Relaxed structures from a DFT study of F at the coincidence interface of Mo(110) with Ti-terminated TiN(111)

They can include metastable forms and reference structures, such as a clean host or a free molecule. Learned potentials proposed many of the starting structures, and made any amorphous part.

A periodic cell (FMo84N39Ti52), relaxed in r2SCAN with the first 40 atoms held:
176
Lattice="7.2762 2.5725 0 -1.819 12.8626 0 1.4082 1.3979 23.1221" pbc="T T T"
N 3.259 3.461 18.85
N 6.189 3.461 18.849
N 0.016 13.747 18.849
N 1.681 6.017 18.855
N 4.643 6.024 18.851
N 7.595 6.029 18.851
N 3.031 8.578 18.867
N 5.992 8.583 18.862
N 7.358 11.148 18.868
N 1.496 11.155 18.86
N 4.421 11.15 18.865
N 2.935 13.741 18.851
N 5.852 13.734 18.855
Ti 1.846 2.611 20.042
Ti 4.768 2.605 20.049
Ti 3.209 5.189 20.025
Ti 6.176 5.189 20.032
Ti 1.546 7.737 20.031
Ti 4.521 7.745 20.024
Ti 7.502 7.755 20.022
Ti 2.92 10.304 20.05
Ti 5.861 10.306 20.041
Ti -0.001 10.304 20.053
Ti 1.472 12.885 20.053
Ti 4.369 12.88 20.054
Ti 5.852 15.462 20.052
Mo 3.229 3.897 22.427
Mo 5.931 3.897 22.409
Mo 2.426 6.517 22.389
Mo 5.132 6.501 22.402
Mo 7.82 6.482 22.423
Mo 1.534 9.121 22.399
Mo 4.26 9.118 22.399
Mo 6.982 9.105 22.392
Mo 0.562 11.66 22.371
Mo 3.323 11.675 22.378
Mo 6.073 11.687 22.39
Mo -0.437 14.193 22.389
Mo 2.311 14.204 22.375
Mo 5.072 14.217 22.37
Mo 0.926 1.24 1.488
Mo 0.026 3.82 1.517
Mo 2.745 3.817 1.51
Mo 5.471 3.815 1.499
Mo 1.866 6.391 1.503
Mo 4.585 6.393 1.515
Mo 0.955 8.972 1.468
Mo 3.687 8.969 1.475
Mo 6.416 8.968 1.487
Mo 0.027 11.539 1.46
Mo 2.76 11.543 1.459
Mo 5.495 11.545 1.463
Mo 1.838 14.103 1.478
Mo 4.57 14.107 1.468
Mo 1.827 2.534 3.709
Mo 4.551 2.533 3.702
Mo 0.917 5.111 3.711
Mo 3.645 5.107 3.716
Mo 6.374 5.107 3.715
Mo 0.011 7.681 3.698
Mo 2.735 7.684 3.704
Mo 5.463 7.683 3.709
Mo -0.895 10.251 3.688
Mo 1.833 10.253 3.69
Mo 4.561 10.255 3.695
Mo 0.916 12.825 3.691
Mo 3.648 12.825 3.69
Mo 5.461 15.395 3.696
Mo 0.896 1.252 5.928
Mo -0.022 3.828 5.94
Mo 2.714 3.827 5.941
Mo 5.44 3.824 5.936
Mo 1.801 6.397 5.938
Mo 4.522 6.402 5.937
Mo 0.897 8.965 5.925
Mo 3.627 8.965 5.927
Mo 6.35 8.968 5.934
Mo -0.014 11.539 5.922
Mo 2.713 11.537 5.92
Mo 5.444 11.537 5.919
Mo 1.81 14.111 5.932
Mo 4.533 14.107 5.921
Mo 6.308 5.126 8.138
Mo -0.05 7.681 8.146
Mo 1.798 10.245 8.115
Mo 4.503 10.256 8.137
Mo 0.889 12.829 8.136
Mo 3.622 12.816 8.132
Mo 6.342 12.823 8.129
Mo 5.422 15.409 8.132
Mo 1.784 2.542 8.151
Mo 4.52 2.54 8.168
Mo 0.861 5.108 8.169
Mo 3.595 5.109 8.172
Mo 2.677 7.679 8.159
Mo 5.403 7.686 8.166
Mo 0.791 1.333 10.228
Mo -0.033 11.48 10.272
Mo 1.904 14.144 10.324
Mo 2.681 3.819 10.397
Mo 5.431 3.844 10.393
Mo 1.702 6.357 10.382
Mo 4.441 6.361 10.382
Mo 7.184 6.395 10.387
Mo 0.806 8.934 10.385
Mo 3.519 8.933 10.388
Mo 6.248 8.92 10.38
Mo 2.656 11.549 10.377
Mo 5.351 11.521 10.385
Mo 4.564 14.143 10.361
F 0.054 13.725 11.949
Ti 4.702 2.579 12.732
Ti 0.362 5.182 12.735
Ti 3.29 5.186 12.727
Ti 6.178 5.172 12.73
Ti 4.712 7.743 12.734
Ti 5.71 15.38 12.726
Ti 1.803 2.71 12.75
Ti 1.759 7.742 12.751
Ti 0.119 10.288 12.758
Ti 3.105 10.274 12.774
Ti 6.069 10.304 12.757
Ti 1.6 12.769 12.819
Ti 4.425 12.84 12.76
N 3.275 1.726 13.937
N 1.793 4.346 13.942
N 4.707 4.314 13.928
N 7.63 4.303 13.909
N 0.265 6.899 13.919
N 3.21 6.901 13.917
N 6.14 6.9 13.921
N 1.628 9.45 13.933
N 4.593 9.459 13.927
N 0.047 12.013 13.929
N 5.948 12.019 13.937
N 3.028 11.988 13.986
N 4.373 14.571 13.959
Ti 3.245 3.462 15.142
Ti 6.165 3.457 15.129
Ti 1.72 6.03 15.135
Ti 4.656 6.038 15.131
Ti 7.577 6.035 15.141
Ti 0.175 8.596 15.143
Ti 3.121 8.6 15.146
Ti 6.061 8.61 15.14
Ti 4.497 11.168 15.149
Ti 0.005 13.735 15.125
Ti 5.889 13.726 15.145
Ti 1.555 11.146 15.158
Ti 2.956 13.744 15.156
N 1.801 2.595 16.385
N 4.729 2.594 16.394
N 3.211 5.169 16.389
N 6.146 5.166 16.386
N 1.65 7.738 16.397
N 4.599 7.735 16.39
N 7.545 7.739 16.391
N 0.087 10.307 16.403
N 3.036 10.302 16.41
N 5.983 10.304 16.402
N 1.491 12.879 16.402
N 4.431 12.879 16.408
N 5.839 15.456 16.391
Ti 4.7 4.31 17.648
Ti 3.128 6.872 17.646
Ti 6.08 6.876 17.642
Ti 7.458 9.438 17.649
Ti 1.753 4.309 17.651
Ti 7.639 4.312 17.656
Ti 1.57 9.439 17.65
Ti 4.513 9.434 17.652
Ti 0.053 12.021 17.657
Ti 2.982 12.014 17.658
Ti 5.916 12.01 17.652
Ti 1.472 14.6 17.659
Ti 4.404 14.598 17.655

A periodic cell (FMo83N39Ti52), relaxed in r2SCAN with the first 40 atoms held:
175
Lattice="7.2762 2.5725 0 -1.819 12.8626 0 1.4082 1.3979 23.1221" pbc="T T T"
N 3.259 3.461 18.85
N 6.189 3.461 18.849
N 0.016 13.747 18.849
N 1.681 6.017 18.855
N 4.643 6.024 18.851
N 7.595 6.029 18.851
N 3.031 8.578 18.867
N 5.992 8.583 18.862
N 7.358 11.148 18.868
N 1.496 11.155 18.86
N 4.421 11.15 18.865
N 2.935 13.741 18.851
N 5.852 13.734 18.855
Ti 1.846 2.611 20.042
Ti 4.768 2.605 20.049
Ti 3.209 5.189 20.025
Ti 6.176 5.189 20.032
Ti 1.546 7.737 20.031
Ti 4.521 7.745 20.024
Ti 7.502 7.755 20.022
Ti 2.92 10.304 20.05
Ti 5.861 10.306 20.041
Ti -0.001 10.304 20.053
Ti 1.472 12.885 20.053
Ti 4.369 12.88 20.054
Ti 5.852 15.462 20.052
Mo 3.229 3.897 22.427
Mo 5.931 3.897 22.409
Mo 2.426 6.517 22.389
Mo 5.132 6.501 22.402
Mo 7.82 6.482 22.423
Mo 1.534 9.121 22.399
Mo 4.26 9.118 22.399
Mo 6.982 9.105 22.392
Mo 0.562 11.66 22.371
Mo 3.323 11.675 22.378
Mo 6.073 11.687 22.39
Mo -0.437 14.193 22.389
Mo 2.311 14.204 22.375
Mo 5.072 14.217 22.37
Mo 0.957 1.242 1.499
Mo 0.059 3.82 1.525
Mo 2.779 3.82 1.52
Mo 5.505 3.817 1.506
Mo 1.896 6.394 1.51
Mo 4.617 6.394 1.525
Mo 0.985 8.972 1.477
Mo 3.719 8.967 1.482
Mo 6.449 8.967 1.497
Mo 0.054 11.541 1.468
Mo 2.788 11.544 1.468
Mo 5.524 11.545 1.468
Mo 1.869 14.105 1.484
Mo 4.599 14.108 1.477
Mo 1.884 2.529 3.725
Mo 4.61 2.532 3.721
Mo 0.975 5.107 3.729
Mo 3.704 5.102 3.727
Mo 6.432 5.105 3.736
Mo 0.066 7.678 3.714
Mo 2.795 7.68 3.726
Mo 5.521 7.682 3.727
Mo -0.836 10.248 3.703
Mo 1.89 10.251 3.7
Mo 4.618 10.253 3.706
Mo 0.972 12.823 3.709
Mo 3.705 12.823 3.701
Mo 5.517 15.395 3.715
Mo 0.978 8.959 5.944
Mo 3.709 8.964 5.943
Mo 0.074 11.537 5.943
Mo 2.804 11.534 5.943
Mo 5.525 11.537 5.938
Mo 1.897 14.11 5.949
Mo 4.625 14.109 5.947
Mo 0.985 1.246 5.959
Mo 0.07 3.818 5.961
Mo 2.796 3.827 5.97
Mo 5.529 3.821 5.968
Mo 1.888 6.393 5.954
Mo 4.621 6.399 5.969
Mo 6.436 8.962 5.951
Mo 1.908 10.259 8.132
Mo 1.906 2.525 8.189
Mo 4.639 2.526 8.194
Mo 0.932 5.111 8.192
Mo 3.695 5.09 8.187
Mo 6.432 5.1 8.195
Mo 0.054 7.672 8.177
Mo 2.779 7.677 8.166
Mo 5.499 7.67 8.196
Mo 4.651 10.233 8.161
Mo -0.805 10.255 8.154
Mo 1.006 12.835 8.177
Mo 3.727 12.83 8.155
Mo 5.55 15.4 8.182
Mo 3.599 8.884 10.346
Mo 2.886 11.557 10.349
Mo 5.564 11.63 10.344
Mo 1.03 1.27 10.407
Mo 2.773 3.812 10.402
Mo 5.54 3.818 10.41
Mo 1.802 6.337 10.364
Mo 4.521 6.328 10.367
Mo 7.325 6.339 10.359
Mo 0.98 8.957 10.381
Mo 0.192 11.589 10.363
Mo 1.985 14.136 10.401
Mo 4.736 14.134 10.389
F 6.072 8.7 11.638
Ti 1.812 2.594 12.726
Ti 4.706 2.594 12.722
Ti 0.379 5.152 12.682
Ti 3.269 5.162 12.732
Ti 6.183 5.181 12.711
Ti 5.987 10.378 12.744
Ti 1.421 12.872 12.726
Ti 4.348 12.874 12.745
Ti 5.786 15.454 12.728
Ti 4.613 7.723 12.78
Ti 1.711 7.755 12.767
Ti 0.033 10.305 12.75
Ti 3.009 10.303 12.756
N 3.255 1.736 13.929
N 1.775 4.321 13.913
N 4.695 4.322 13.921
N 7.612 4.317 13.923
N 0.216 6.904 13.883
N 3.165 6.887 13.921
N 6.116 6.913 13.898
N 1.563 9.467 13.928
N 4.536 9.472 13.902
N 0.006 12.025 13.932
N 2.941 12.025 13.933
N 5.888 12.043 13.941
N 4.354 14.596 13.932
Ti 3.216 3.464 15.125
Ti 6.145 3.46 15.124
Ti 1.703 6.045 15.121
Ti 4.632 6.04 15.134
Ti 7.565 6.043 15.119
Ti 0.132 8.61 15.141
Ti 3.084 8.616 15.139
Ti 6.034 8.624 15.123
Ti 1.509 11.169 15.13
Ti 4.456 11.171 15.136
Ti -0.022 13.744 15.126
Ti 2.905 13.742 15.126
Ti 5.84 13.738 15.125
N 1.788 2.599 16.382
N 4.719 2.597 16.387
N 3.195 5.169 16.383
N 6.136 5.173 16.379
N 1.625 7.74 16.387
N 4.58 7.742 16.383
N 7.525 7.743 16.376
N 0.064 10.313 16.399
N 3.005 10.313 16.399
N 5.953 10.314 16.391
N 1.475 12.886 16.394
N 4.404 12.886 16.398
N 5.824 15.461 16.391
Ti 1.745 4.312 17.642
Ti 4.693 4.314 17.648
Ti 3.118 6.875 17.638
Ti 6.072 6.879 17.642
Ti 1.562 9.436 17.645
Ti 4.503 9.437 17.644
Ti 7.444 9.439 17.64
Ti 5.903 12.011 17.649
Ti 7.631 4.318 17.653
Ti 0.046 12.021 17.653
Ti 2.973 12.016 17.65
Ti 1.469 14.604 17.655
Ti 4.397 14.6 17.655

A slab (FMo84N39Ti52, net moment 7 μB), relaxed in r2SCAN with the first 40 atoms held:
176
Lattice="7.2762 2.5725 0 -1.819 12.8626 0 0 0 33.65" pbc="T T F"
N 1.835 0.884 12.577
N 0.319 3.456 12.578
N 3.259 3.461 12.578
N 6.189 3.461 12.577
N 1.681 6.017 12.583
N 4.643 6.024 12.578
N 0.082 8.575 12.595
N 3.031 8.578 12.595
N 5.992 8.583 12.59
N -1.424 11.161 12.583
N 1.496 11.155 12.588
N 4.421 11.15 12.592
N 2.935 13.741 12.579
Ti 1.846 2.611 13.77
Ti 4.768 2.605 13.777
Ti 0.226 5.182 13.75
Ti 3.209 5.189 13.752
Ti 6.176 5.189 13.76
Ti 1.546 7.737 13.759
Ti 4.521 7.745 13.751
Ti -0.001 10.304 13.781
Ti 2.92 10.304 13.777
Ti 5.861 10.306 13.769
Ti -1.424 12.889 13.78
Ti 1.472 12.885 13.781
Ti 4.369 12.88 13.781
Mo 1.382 1.33 16.116
Mo 5.931 3.897 16.137
Mo -0.294 6.532 16.12
Mo 2.426 6.517 16.117
Mo 5.132 6.501 16.129
Mo -1.203 9.114 16.118
Mo 1.534 9.121 16.127
Mo 4.26 9.118 16.127
Mo 0.562 11.66 16.099
Mo 3.323 11.675 16.106
Mo 2.311 14.204 16.103
Mo 5.072 14.217 16.098
Mo 0.544 3.909 16.151
Mo 3.229 3.897 16.155
F 1.563 11.183 5.239
Ti 1.796 2.598 6.508
Ti 4.726 2.598 6.507
Ti 0.253 5.175 6.496
Ti 3.19 5.175 6.501
Ti 6.131 5.177 6.495
Ti 1.652 7.727 6.509
Ti 4.58 7.754 6.504
Ti 0.101 10.32 6.49
Ti 3.055 10.313 6.486
Ti 5.979 10.334 6.514
Ti -1.443 12.909 6.514
Ti 1.505 12.907 6.486
Ti 4.474 12.907 6.521
N 0.341 1.75 7.644
N 3.278 1.756 7.644
N 1.741 4.316 7.636
N 4.679 4.318 7.636
N 0.192 6.887 7.639
N 3.14 6.886 7.642
N 6.075 6.891 7.633
N 1.592 9.459 7.621
N 4.543 9.454 7.642
N 0.057 12.033 7.625
N 2.992 12.032 7.62
N 5.925 12.025 7.653
N 4.393 14.608 7.65
Ti 1.536 11.17 8.846
Ti 1.829 0.884 8.856
Ti 0.288 3.459 8.852
Ti 3.227 3.457 8.854
Ti 6.163 3.459 8.858
Ti 1.682 6.028 8.855
Ti 4.624 6.031 8.853
Ti 0.136 8.601 8.857
Ti 3.078 8.601 8.854
Ti 6.015 8.6 8.854
Ti -1.395 11.169 8.862
Ti 4.474 11.166 8.855
Ti 2.936 13.746 8.855
N 1.788 2.599 10.114
N 4.722 2.599 10.117
N 0.24 5.169 10.116
N 3.187 5.168 10.115
N 6.127 5.173 10.115
N 1.626 7.739 10.119
N 4.57 7.739 10.116
N 0.082 10.311 10.121
N 3.016 10.311 10.12
N 5.959 10.31 10.12
N -1.439 12.889 10.119
N 1.49 12.885 10.118
N 4.421 12.884 10.12
Ti 0.354 1.741 11.386
Ti 3.289 1.741 11.387
Ti 1.744 4.311 11.38
Ti 4.69 4.314 11.384
Ti 0.169 6.869 11.378
Ti 3.117 6.874 11.375
Ti 6.071 6.878 11.377
Ti 1.562 9.441 11.378
Ti 4.5 9.439 11.379
Ti 0.051 12.023 11.382
Ti 2.976 12.019 11.38
Ti 5.904 12.016 11.382
Ti 4.4 14.6 11.384
Mo 2.362 2.64 18.341
Mo 5.092 2.641 18.331
Mo 0.578 7.796 18.343
Mo -0.346 10.373 18.319
Mo 2.389 10.373 18.324
Mo 5.123 10.371 18.331
Mo -1.272 12.934 18.322
Mo 1.461 12.939 18.317
Mo 4.194 12.943 18.316
Mo -0.368 2.644 18.351
Mo 1.465 5.223 18.371
Mo 4.184 5.221 18.363
Mo 3.303 7.796 18.357
Mo 6.023 7.796 18.369
Mo 1.462 1.358 20.56
Mo 0.56 3.931 20.572
Mo 3.286 3.929 20.57
Mo 6.011 3.929 20.565
Mo -0.353 6.512 20.57
Mo 2.377 6.51 20.572
Mo 5.108 6.506 20.573
Mo -1.257 9.083 20.556
Mo 1.47 9.084 20.561
Mo 4.196 9.085 20.566
Mo 0.56 11.652 20.552
Mo 3.29 11.653 20.553
Mo 2.372 14.222 20.556
Mo 5.104 14.223 20.553
Mo -0.351 2.648 22.802
Mo 2.378 2.648 22.799
Mo 5.107 2.647 22.796
Mo 1.469 5.222 22.801
Mo 4.197 5.222 22.802
Mo 0.558 7.795 22.798
Mo 3.287 7.795 22.8
Mo 6.016 7.795 22.801
Mo -0.352 10.366 22.791
Mo 2.377 10.367 22.793
Mo 5.106 10.368 22.796
Mo -1.26 12.937 22.794
Mo 1.468 12.937 22.792
Mo 4.196 12.938 22.791
Mo 1.469 1.36 25.036
Mo 0.56 3.933 25.041
Mo 3.289 3.933 25.04
Mo 6.018 3.932 25.038
Mo -0.353 6.509 25.04
Mo 2.377 6.508 25.041
Mo 5.106 6.507 25.041
Mo -1.262 9.082 25.035
Mo 1.466 9.082 25.037
Mo 4.194 9.082 25.038
Mo 0.558 11.653 25.033
Mo 3.286 11.654 25.034
Mo 2.378 14.223 25.034
Mo 5.107 14.224 25.033
Mo -0.347 2.649 27.163
Mo 2.381 2.648 27.163
Mo 5.109 2.648 27.162
Mo 1.47 5.222 27.163
Mo 4.199 5.222 27.163
Mo 0.555 7.795 27.162
Mo 3.285 7.795 27.163
Mo 6.015 7.795 27.163
Mo -0.354 10.367 27.162
Mo 2.374 10.367 27.162
Mo 5.102 10.367 27.162
Mo -1.259 12.938 27.162
Mo 1.468 12.938 27.161
Mo 4.195 12.938 27.161

A slab (FMo84N39Ti52, net moment 7.1 μB), relaxed in r2SCAN with the first 40 atoms held:
176
Lattice="7.2762 2.5725 0 -1.819 12.8626 0 0 0 33.65" pbc="T T F"
N 1.835 0.884 12.577
N 0.319 3.456 12.578
N 3.259 3.461 12.578
N 6.189 3.461 12.577
N 1.681 6.017 12.583
N 4.643 6.024 12.578
N 0.082 8.575 12.595
N 3.031 8.578 12.595
N 5.992 8.583 12.59
N -1.424 11.161 12.583
N 1.496 11.155 12.588
N 4.421 11.15 12.592
N 2.935 13.741 12.579
Ti 1.846 2.611 13.77
Ti 4.768 2.605 13.777
Ti 0.226 5.182 13.75
Ti 3.209 5.189 13.752
Ti 6.176 5.189 13.76
Ti 1.546 7.737 13.759
Ti 4.521 7.745 13.751
Ti -0.001 10.304 13.781
Ti 2.92 10.304 13.777
Ti 5.861 10.306 13.769
Ti -1.424 12.889 13.78
Ti 1.472 12.885 13.781
Ti 4.369 12.88 13.781
Mo 1.382 1.33 16.116
Mo 5.931 3.897 16.137
Mo -0.294 6.532 16.12
Mo 2.426 6.517 16.117
Mo 5.132 6.501 16.129
Mo -1.203 9.114 16.118
Mo 1.534 9.121 16.127
Mo 4.26 9.118 16.127
Mo 0.562 11.66 16.099
Mo 3.323 11.675 16.106
Mo 2.311 14.204 16.103
Mo 5.072 14.217 16.098
Mo 0.544 3.909 16.151
Mo 3.229 3.897 16.155
F 5.93 12.035 5.161
Ti 1.8 2.606 6.5
Ti 4.746 2.59 6.502
Ti 0.246 5.194 6.503
Ti 3.194 5.177 6.497
Ti 6.134 5.183 6.5
Ti 1.652 7.743 6.513
Ti 4.595 7.769 6.504
Ti 0.076 10.307 6.473
Ti 3.016 10.316 6.516
Ti 5.978 10.355 6.471
Ti -1.429 12.902 6.512
Ti 1.516 12.876 6.507
Ti 4.468 12.872 6.473
N 0.343 1.749 7.635
N 3.282 1.74 7.631
N 1.741 4.319 7.63
N 4.682 4.316 7.629
N 0.191 6.893 7.636
N 3.142 6.889 7.631
N 6.078 6.894 7.634
N 1.581 9.458 7.64
N 4.531 9.466 7.632
N 0.055 12.028 7.634
N 2.994 12.03 7.639
N 4.398 14.6 7.636
N 5.927 12.03 7.698
Ti 3.231 3.457 8.849
Ti 4.623 6.031 8.849
Ti 1.826 0.887 8.854
Ti 0.292 3.46 8.851
Ti 6.167 3.462 8.854
Ti 1.687 6.028 8.854
Ti 0.145 8.59 8.863
Ti 3.076 8.594 8.855
Ti 6.016 8.606 8.852
Ti -1.402 11.183 8.861
Ti 1.528 11.166 8.854
Ti 4.461 11.161 8.864
Ti 2.942 13.743 8.854
N 1.79 2.6 10.113
N 4.724 2.599 10.114
N 0.241 5.169 10.112
N 3.187 5.169 10.112
N 6.128 5.171 10.111
N 1.627 7.737 10.119
N 4.571 7.74 10.114
N 0.079 10.311 10.122
N 3.014 10.309 10.122
N 5.956 10.31 10.121
N -1.44 12.89 10.117
N 1.491 12.886 10.118
N 4.421 12.884 10.12
Ti 0.354 1.741 11.386
Ti 3.288 1.743 11.386
Ti 1.744 4.309 11.379
Ti 4.69 4.313 11.382
Ti 0.167 6.867 11.378
Ti 3.117 6.874 11.375
Ti 6.07 6.877 11.376
Ti 1.563 9.442 11.382
Ti 4.501 9.438 11.381
Ti 0.051 12.024 11.385
Ti 2.976 12.022 11.384
Ti 5.905 12.016 11.38
Ti 4.398 14.6 11.386
Mo 2.361 2.644 18.341
Mo 5.092 2.644 18.331
Mo 0.577 7.8 18.343
Mo -0.347 10.377 18.319
Mo 2.389 10.377 18.323
Mo 5.123 10.375 18.331
Mo -1.272 12.938 18.321
Mo 1.46 12.943 18.316
Mo 4.194 12.947 18.316
Mo -0.368 2.648 18.351
Mo 1.464 5.227 18.371
Mo 4.184 5.225 18.363
Mo 3.303 7.8 18.357
Mo 6.022 7.8 18.369
Mo 1.46 1.365 20.56
Mo 0.559 3.937 20.572
Mo 3.285 3.936 20.569
Mo 6.01 3.936 20.565
Mo -0.354 6.519 20.569
Mo 2.376 6.516 20.572
Mo 5.106 6.513 20.573
Mo -1.258 9.089 20.556
Mo 1.469 9.091 20.56
Mo 4.195 9.092 20.565
Mo 0.558 11.658 20.552
Mo 3.289 11.66 20.553
Mo 2.371 14.228 20.556
Mo 5.103 14.229 20.553
Mo -0.353 2.658 22.801
Mo 2.376 2.657 22.799
Mo 5.105 2.657 22.796
Mo 1.466 5.232 22.801
Mo 4.195 5.231 22.802
Mo 0.556 7.805 22.798
Mo 3.285 7.805 22.799
Mo 6.014 7.804 22.8
Mo -0.354 10.376 22.791
Mo 2.374 10.377 22.793
Mo 5.104 10.377 22.795
Mo -1.262 12.946 22.793
Mo 1.466 12.947 22.792
Mo 4.194 12.948 22.791
Mo 1.466 1.372 25.035
Mo 0.557 3.945 25.04
Mo 3.286 3.944 25.039
Mo 6.015 3.944 25.037
Mo -0.356 6.52 25.039
Mo 2.374 6.519 25.04
Mo 5.103 6.518 25.041
Mo -1.265 9.094 25.034
Mo 1.463 9.094 25.036
Mo 4.191 9.094 25.038
Mo 0.555 11.665 25.032
Mo 3.283 11.666 25.033
Mo 2.375 14.235 25.034
Mo 5.104 14.236 25.032
Mo -0.35 2.661 27.162
Mo 2.378 2.661 27.162
Mo 5.106 2.66 27.162
Mo 1.467 5.235 27.163
Mo 4.197 5.235 27.163
Mo 0.552 7.808 27.162
Mo 3.282 7.807 27.162
Mo 6.012 7.808 27.162
Mo -0.357 10.379 27.161
Mo 2.371 10.38 27.161
Mo 5.099 10.38 27.161
Mo -1.262 12.951 27.161
Mo 1.465 12.951 27.16
Mo 4.192 12.951 27.161

A slab (FMo84N39Ti52, net moment 8.1 μB), relaxed in r2SCAN with the first 40 atoms held:
176
Lattice="7.2762 2.5725 0 -1.819 12.8626 0 0 0 33.65" pbc="T T F"
N 1.835 0.884 12.577
N 0.319 3.456 12.578
N 3.259 3.461 12.578
N 6.189 3.461 12.577
N 1.681 6.017 12.583
N 4.643 6.024 12.578
N 0.082 8.575 12.595
N 3.031 8.578 12.595
N 5.992 8.583 12.59
N -1.424 11.161 12.583
N 1.496 11.155 12.588
N 4.421 11.15 12.592
N 2.935 13.741 12.579
Ti 1.846 2.611 13.77
Ti 4.768 2.605 13.777
Ti 0.226 5.182 13.75
Ti 3.209 5.189 13.752
Ti 6.176 5.189 13.76
Ti 1.546 7.737 13.759
Ti 4.521 7.745 13.751
Ti -0.001 10.304 13.781
Ti 2.92 10.304 13.777
Ti 5.861 10.306 13.769
Ti -1.424 12.889 13.78
Ti 1.472 12.885 13.781
Ti 4.369 12.88 13.781
Mo 1.382 1.33 16.116
Mo 5.931 3.897 16.137
Mo -0.294 6.532 16.12
Mo 2.426 6.517 16.117
Mo 5.132 6.501 16.129
Mo -1.203 9.114 16.118
Mo 1.534 9.121 16.127
Mo 4.26 9.118 16.127
Mo 0.562 11.66 16.099
Mo 3.323 11.675 16.106
Mo 2.311 14.204 16.103
Mo 5.072 14.217 16.098
Mo 0.544 3.909 16.151
Mo 3.229 3.897 16.155
Ti 1.795 2.604 6.5
Ti 4.732 2.603 6.501
Ti 0.252 5.179 6.5
Ti 3.193 5.178 6.5
Ti 6.132 5.177 6.5
Ti 1.647 7.751 6.501
Ti 4.588 7.751 6.5
Ti 0.105 10.322 6.502
Ti 3.043 10.323 6.502
Ti 5.983 10.323 6.502
Ti -1.427 12.893 6.502
Ti 1.509 12.893 6.502
Ti 4.445 12.894 6.502
N 0.342 1.745 7.636
N 3.278 1.745 7.637
N 1.742 4.319 7.634
N 4.68 4.318 7.635
N 0.196 6.888 7.636
N 3.137 6.89 7.635
N 6.078 6.891 7.634
N 1.591 9.459 7.639
N 4.531 9.46 7.638
N 0.055 12.033 7.64
N 2.991 12.032 7.641
N 5.929 12.031 7.64
N 4.395 14.606 7.639
Ti 1.824 0.884 8.855
Ti 0.289 3.459 8.851
Ti 3.228 3.459 8.852
Ti 6.165 3.458 8.854
Ti 1.683 6.029 8.852
Ti 4.625 6.031 8.851
Ti 0.136 8.598 8.857
Ti 3.076 8.599 8.856
Ti 6.017 8.601 8.854
Ti -1.401 11.171 8.857
Ti 1.536 11.17 8.858
Ti 4.473 11.169 8.858
Ti 2.94 13.745 8.857
N 1.789 2.6 10.114
N 4.723 2.6 10.116
N 0.242 5.168 10.114
N 3.186 5.169 10.113
N 6.127 5.171 10.113
N 1.625 7.738 10.118
N 4.571 7.739 10.116
N 0.079 10.311 10.122
N 3.017 10.31 10.122
N 5.958 10.31 10.121
N -1.441 12.889 10.118
N 1.49 12.887 10.12
N 4.422 12.885 10.121
Ti 0.354 1.742 11.386
Ti 3.289 1.742 11.386
Ti 1.744 4.31 11.38
Ti 4.69 4.313 11.383
Ti 0.168 6.869 11.377
Ti 3.118 6.873 11.375
Ti 6.07 6.878 11.377
Ti 1.562 9.44 11.381
Ti 4.5 9.439 11.379
Ti 0.05 12.024 11.383
Ti 2.976 12.02 11.382
Ti 5.905 12.016 11.381
Ti 4.4 14.601 11.385
Mo 2.364 2.643 18.343
Mo 5.093 2.643 18.332
Mo 0.579 7.799 18.344
Mo -0.346 10.377 18.318
Mo 2.39 10.377 18.324
Mo 5.124 10.374 18.329
Mo -1.271 12.938 18.324
Mo 1.461 12.942 18.316
Mo 4.195 12.947 18.317
Mo -0.366 2.646 18.351
Mo 1.466 5.225 18.37
Mo 4.186 5.223 18.364
Mo 3.305 7.799 18.356
Mo 6.024 7.798 18.369
Mo 1.461 1.364 20.562
Mo 0.562 3.933 20.573
Mo 3.288 3.934 20.57
Mo 6.014 3.934 20.568
Mo -0.35 6.517 20.566
Mo 2.379 6.512 20.571
Mo 5.111 6.51 20.572
Mo -1.256 9.089 20.556
Mo 1.471 9.09 20.556
Mo 4.197 9.089 20.564
Mo 0.561 11.659 20.555
Mo 3.292 11.659 20.552
Mo 2.373 14.228 20.56
Mo 5.105 14.229 20.554
Mo -0.345 2.651 22.812
Mo 2.379 2.653 22.807
Mo 5.109 2.654 22.795
Mo 1.47 5.229 22.795
Mo 4.197 5.224 22.802
Mo 0.562 7.802 22.794
Mo 3.288 7.804 22.792
Mo 6.02 7.799 22.799
Mo -0.35 10.372 22.789
Mo 2.381 10.375 22.791
Mo 5.109 10.374 22.789
Mo -1.259 12.944 22.802
Mo 1.468 12.946 22.794
Mo 4.198 12.948 22.791
Mo 3.297 3.942 25.032
Mo -0.353 6.516 25.029
Mo 2.377 6.511 25.036
Mo 5.102 6.516 25.022
Mo -1.258 9.087 25.027
Mo 1.469 9.088 25.034
Mo 4.198 9.087 25.033
Mo 0.566 11.658 25.032
Mo 3.292 11.663 25.025
Mo 2.385 14.235 25.038
Mo 5.118 14.226 25.035
Mo 1.476 1.365 25.063
Mo 0.563 3.933 25.059
Mo 6.028 3.94 25.057
Mo 5.061 2.638 27.149
Mo 1.466 5.254 27.146
Mo 2.422 2.647 27.21
Mo 4.208 5.226 27.161
Mo 6.857 5.274 27.185
Mo 0.557 7.801 27.158
Mo 3.301 7.797 27.155
Mo 6.023 7.79 27.163
Mo -0.35 10.402 27.166
Mo 2.383 10.365 27.165
Mo 5.122 10.383 27.154
Mo -1.206 12.897 27.209
Mo 1.542 12.888 27.157
Mo 4.22 12.945 27.165
F 0.857 1.797 28.64
